Relaxed structures: Fm-3m Au(111) on P212121 KAs(010)

21 cells of Au(111) on 2 of KAs(010), with [14-5] along [100]; the film is strained by +0.1% and −3.9% in the plane and +2.6% along its normal. The learned potential PET-MAD placed the film on the substrate, for up to three pairs of terminations. DFT then relaxed up to 6 Å on each side of the interface, with the rest of the substrate held and the rest of the film rigid, and the same atoms of each slab alone.

The interface (As56Au105K56), relaxed in r2SCAN+rVV10:
217
Lattice="-12.8026 0 0 -6.4013 -11.5512 0 0 0 50.4" pbc="T T F"
K -9.986 -5.193 7.274
K -3.585 -5.193 7.274
As -13.239 -5.484 8.343
As -6.838 -5.484 8.343
K -14.675 -8.357 9.066
K -8.274 -8.357 9.066
As -11.602 -7.152 9.247
As -5.201 -7.152 9.247
As -14.823 -4.501 10.046
As -8.422 -4.501 10.046
K -11.711 -3.451 10.35
K -5.31 -3.451 10.35
K -8.925 -0.992 10.539
K -2.524 -0.992 10.539
As -10.032 -6.197 10.894
As -3.631 -6.197 10.894
As -12.19 -0.41 11.59
As -5.789 -0.41 11.59
K -13.347 -6.75 12.03
K -6.945 -6.75 12.03
K -17.098 -9.144 12.136
K -10.696 -9.144 12.136
As -13.893 -10.278 12.38
As -7.492 -10.278 12.38
As -10.698 -1.316 13.349
As -4.297 -1.316 13.349
K -13.889 -2.477 13.522
K -7.488 -2.477 13.522
K -10.222 -4.815 13.818
K -3.821 -4.815 13.818
As -15.409 -11.174 14.118
As -9.008 -11.174 14.118
As -13.396 -5.398 14.957
As -6.995 -5.398 14.957
K -18.584 -10.59 15.257
K -12.183 -10.59 15.257
K -14.917 -8.253 15.552
K -8.515 -8.253 15.552
As -11.711 -7.09 15.712
As -5.31 -7.09 15.712
As -14.912 -4.461 16.68
As -8.511 -4.461 16.68
K -11.716 -3.298 16.839
K -5.315 -3.298 16.839
K -8.982 -0.961 17.135
K -2.58 -0.961 17.135
As -10.196 -6.153 17.435
As -3.795 -6.153 17.435
As -12.209 -0.377 18.273
As -5.807 -0.377 18.273
K -13.423 -6.736 18.573
K -7.021 -6.736 18.573
K -17.09 -9.074 18.869
K -10.688 -9.074 18.869
As -13.894 -10.237 19.029
As -7.493 -10.237 19.029
As -10.693 -1.314 19.996
As -4.292 -1.314 19.996
K -13.889 -2.477 20.156
K -7.488 -2.477 20.156
K -10.222 -4.815 20.452
K -3.821 -4.815 20.452
As -15.409 -11.174 20.752
As -9.008 -11.174 20.752
As -13.396 -5.398 21.59
As -6.995 -5.398 21.59
K -18.584 -10.59 21.89
K -12.183 -10.59 21.89
K -14.917 -8.253 22.186
K -8.515 -8.253 22.186
As -11.711 -7.09 22.345
As -5.31 -7.09 22.345
As -14.912 -4.461 23.313
As -8.511 -4.461 23.313
K -11.716 -3.298 23.472
K -5.315 -3.298 23.472
K -8.982 -0.961 23.768
K -2.58 -0.961 23.768
As -10.196 -6.153 24.068
As -3.795 -6.153 24.068
As -12.209 -0.377 24.907
As -5.807 -0.377 24.907
K -13.423 -6.736 25.207
K -7.021 -6.736 25.207
As -13.904 -10.194 25.497
As -7.512 -10.199 25.526
K -10.864 -9.067 25.523
K -17.268 -9.069 25.57
As -10.629 -1.097 26.691
As -4.257 -1.07 26.724
K -10.01 -4.44 26.912
K -3.614 -4.437 26.934
As -15.367 -10.957 27.309
As -9.011 -10.92 27.339
K -7.266 -2.046 27.356
K -13.652 -1.943 27.523
K -14.777 -7.953 27.912
K -8.436 -7.916 27.889
As -13.181 -5.114 28.327
As -5.124 -6.996 28.446
As -6.799 -5.189 28.354
As -11.507 -6.925 28.507
K -10.715 -10.602 30.121
As -14.913 -4.758 30.106
K -16.648 -10.945 30.245
As -8.306 -4.967 30.314
As -16.449 -6.702 30.422
K -11.313 -3.504 30.422
K -5.059 -3.36 30.404
As -10.003 -6.829 30.525
K -6.945 -8.31 30.657
K -13.4 -7.776 30.772
Au -14.969 -4.293 32.744
Au -7.68 -5.346 32.847
Au -10.533 -6.012 32.969
Au -12.345 -11.487 33.099
Au -16.025 -7.094 33.106
Au -1.346 -1.568 33.133
Au -11.426 -1.019 33.123
Au -8.688 -0.467 33.143
Au -9.594 -10.963 33.214
Au -6.868 -10.406 33.205
Au -9.561 -3.157 33.214
Au -6.821 -2.613 33.201
Au -4.065 -2.114 33.22
Au -16.963 -9.836 33.28
Au -14.216 -9.341 33.333
Au -11.465 -8.798 33.279
Au -8.717 -8.225 33.33
Au -4.926 -4.848 33.282
Au -5.961 -7.599 33.433
Au -12.3 -3.752 33.363
Au -13.273 -6.487 33.468
Au -9.393 -4.847 35.511
Au -6.675 -4.285 35.606
Au -13.984 -3.18 35.636
Au -16.689 -11.435 35.697
Au -13.96 -10.912 35.72
Au -11.214 -10.35 35.706
Au -8.477 -9.785 35.724
Au -5.737 -9.249 35.744
Au -15.801 -8.634 35.68
Au -13.051 -8.146 35.746
Au -10.319 -7.546 35.666
Au -7.585 -6.979 35.682
Au -4.814 -6.442 35.738
Au -14.91 -5.873 35.656
Au -12.105 -5.351 35.749
Au -3.904 -3.703 35.68
Au -11.198 -2.605 35.725
Au -8.458 -2.092 35.702
Au -5.721 -1.523 35.69
Au -2.969 -0.978 35.699
Au -13.036 -0.446 35.684
Au -8.245 -11.388 38.11
Au -18.305 -10.838 38.11
Au -15.561 -10.288 38.11
Au -12.818 -9.738 38.11
Au -10.074 -9.188 38.11
Au -7.331 -8.638 38.11
Au -4.588 -8.088 38.11
Au -14.647 -7.538 38.11
Au -11.903 -6.987 38.11
Au -9.16 -6.438 38.11
Au -6.416 -5.887 38.11
Au -3.673 -5.337 38.11
Au -13.732 -4.787 38.11
Au -10.989 -4.237 38.11
Au -8.245 -3.687 38.11
Au -5.502 -3.137 38.11
Au -2.759 -2.587 38.11
Au -12.818 -2.037 38.11
Au -10.074 -1.487 38.11
Au -7.331 -0.937 38.11
Au -4.588 -0.387 38.11
Au -12.513 -11.387 40.548
Au -9.77 -10.837 40.548
Au -7.026 -10.287 40.548
Au -17.085 -9.737 40.548
Au -14.342 -9.187 40.548
Au -11.599 -8.637 40.548
Au -8.855 -8.087 40.548
Au -6.112 -7.537 40.548
Au -16.171 -6.987 40.548
Au -13.428 -6.437 40.548
Au -10.684 -5.887 40.548
Au -7.941 -5.337 40.548
Au -5.197 -4.787 40.548
Au -2.454 -4.236 40.548
Au -12.513 -3.686 40.548
Au -9.77 -3.136 40.548
Au -7.026 -2.586 40.548
Au -4.283 -2.036 40.548
Au -1.54 -1.486 40.548
Au -11.599 -0.936 40.548
Au -8.855 -0.386 40.548
Au -16.783 -11.378 43.051
Au -14.04 -10.828 43.051
Au -11.296 -10.278 43.051
Au -8.553 -9.728 43.051
Au -5.809 -9.178 43.051
Au -15.868 -8.628 43.051
Au -13.125 -8.078 43.051
Au -10.382 -7.527 43.051
Au -7.638 -6.977 43.051
Au -4.895 -6.427 43.051
Au -14.954 -5.877 43.051
Au -12.21 -5.327 43.051
Au -9.467 -4.777 43.051
Au -6.724 -4.227 43.051
Au -3.98 -3.677 43.051
Au -14.04 -3.127 43.051
Au -11.296 -2.577 43.051
Au -8.553 -2.027 43.051
Au -5.809 -1.477 43.051
Au -3.066 -0.927 43.051
Au -0.322 -0.377 43.051

The strained slab of Fm-3m Au(111) alone (Au105), relaxed in r2SCAN+rVV10:
105
Lattice="-12.8026 0 0 -6.4013 -11.5512 0 0 0 23.04" pbc="T T F"
Au -12.362 -11.468 6.663
Au -9.619 -10.917 6.663
Au -6.876 -10.367 6.663
Au -16.935 -9.818 6.663
Au -14.191 -9.268 6.663
Au -11.448 -8.717 6.663
Au -8.705 -8.167 6.663
Au -5.961 -7.617 6.663
Au -16.02 -7.067 6.663
Au -13.277 -6.517 6.663
Au -10.533 -5.967 6.663
Au -7.79 -5.417 6.663
Au -5.047 -4.867 6.664
Au -15.106 -4.317 6.664
Au -12.362 -3.767 6.663
Au -9.619 -3.217 6.663
Au -6.875 -2.667 6.663
Au -4.132 -2.117 6.664
Au -1.389 -1.567 6.663
Au -11.448 -1.016 6.663
Au -8.705 -0.466 6.663
Au -16.666 -11.417 9.114
Au -13.922 -10.866 9.114
Au -11.179 -10.316 9.114
Au -8.435 -9.766 9.114
Au -5.692 -9.216 9.114
Au -15.751 -8.666 9.114
Au -13.008 -8.116 9.114
Au -10.264 -7.566 9.114
Au -7.521 -7.016 9.114
Au -4.777 -6.466 9.115
Au -14.836 -5.916 9.115
Au -12.093 -5.365 9.114
Au -9.35 -4.816 9.114
Au -6.606 -4.266 9.114
Au -3.863 -3.715 9.115
Au -13.922 -3.165 9.114
Au -11.178 -2.615 9.114
Au -8.435 -2.066 9.114
Au -5.692 -1.515 9.115
Au -2.948 -0.965 9.114
Au -13.007 -0.415 9.114
Au -8.174 -11.389 11.521
Au -18.234 -10.839 11.521
Au -15.49 -10.289 11.521
Au -12.747 -9.739 11.521
Au -10.003 -9.189 11.521
Au -7.26 -8.639 11.521
Au -4.517 -8.088 11.521
Au -14.576 -7.538 11.521
Au -11.832 -6.988 11.521
Au -9.089 -6.438 11.521
Au -6.345 -5.888 11.521
Au -3.602 -5.338 11.521
Au -13.661 -4.788 11.521
Au -10.918 -4.238 11.521
Au -8.174 -3.688 11.521
Au -5.431 -3.138 11.521
Au -2.688 -2.588 11.521
Au -12.747 -2.038 11.521
Au -10.003 -1.488 11.521
Au -7.26 -0.938 11.521
Au -4.516 -0.388 11.521
Au -12.442 -11.388 13.96
Au -9.699 -10.838 13.96
Au -6.955 -10.288 13.96
Au -17.015 -9.738 13.96
Au -14.271 -9.188 13.96
Au -11.528 -8.638 13.96
Au -8.784 -8.088 13.96
Au -6.041 -7.538 13.96
Au -16.1 -6.987 13.96
Au -13.357 -6.437 13.96
Au -10.613 -5.887 13.96
Au -7.87 -5.337 13.96
Au -5.126 -4.787 13.96
Au -2.383 -4.237 13.96
Au -12.442 -3.687 13.96
Au -9.699 -3.137 13.96
Au -6.955 -2.587 13.96
Au -4.212 -2.037 13.96
Au -1.468 -1.487 13.96
Au -11.528 -0.937 13.96
Au -8.784 -0.387 13.96
Au -16.712 -11.379 16.463
Au -13.969 -10.829 16.463
Au -11.225 -10.279 16.463
Au -8.482 -9.729 16.463
Au -5.738 -9.178 16.463
Au -15.797 -8.628 16.463
Au -13.054 -8.078 16.463
Au -10.311 -7.528 16.463
Au -7.567 -6.978 16.463
Au -4.824 -6.428 16.463
Au -14.883 -5.878 16.463
Au -12.14 -5.328 16.463
Au -9.396 -4.778 16.463
Au -6.653 -4.228 16.463
Au -3.909 -3.678 16.463
Au -13.969 -3.128 16.463
Au -11.225 -2.578 16.463
Au -8.482 -2.028 16.463
Au -5.738 -1.478 16.463
Au -2.995 -0.928 16.463
Au -0.251 -0.378 16.463
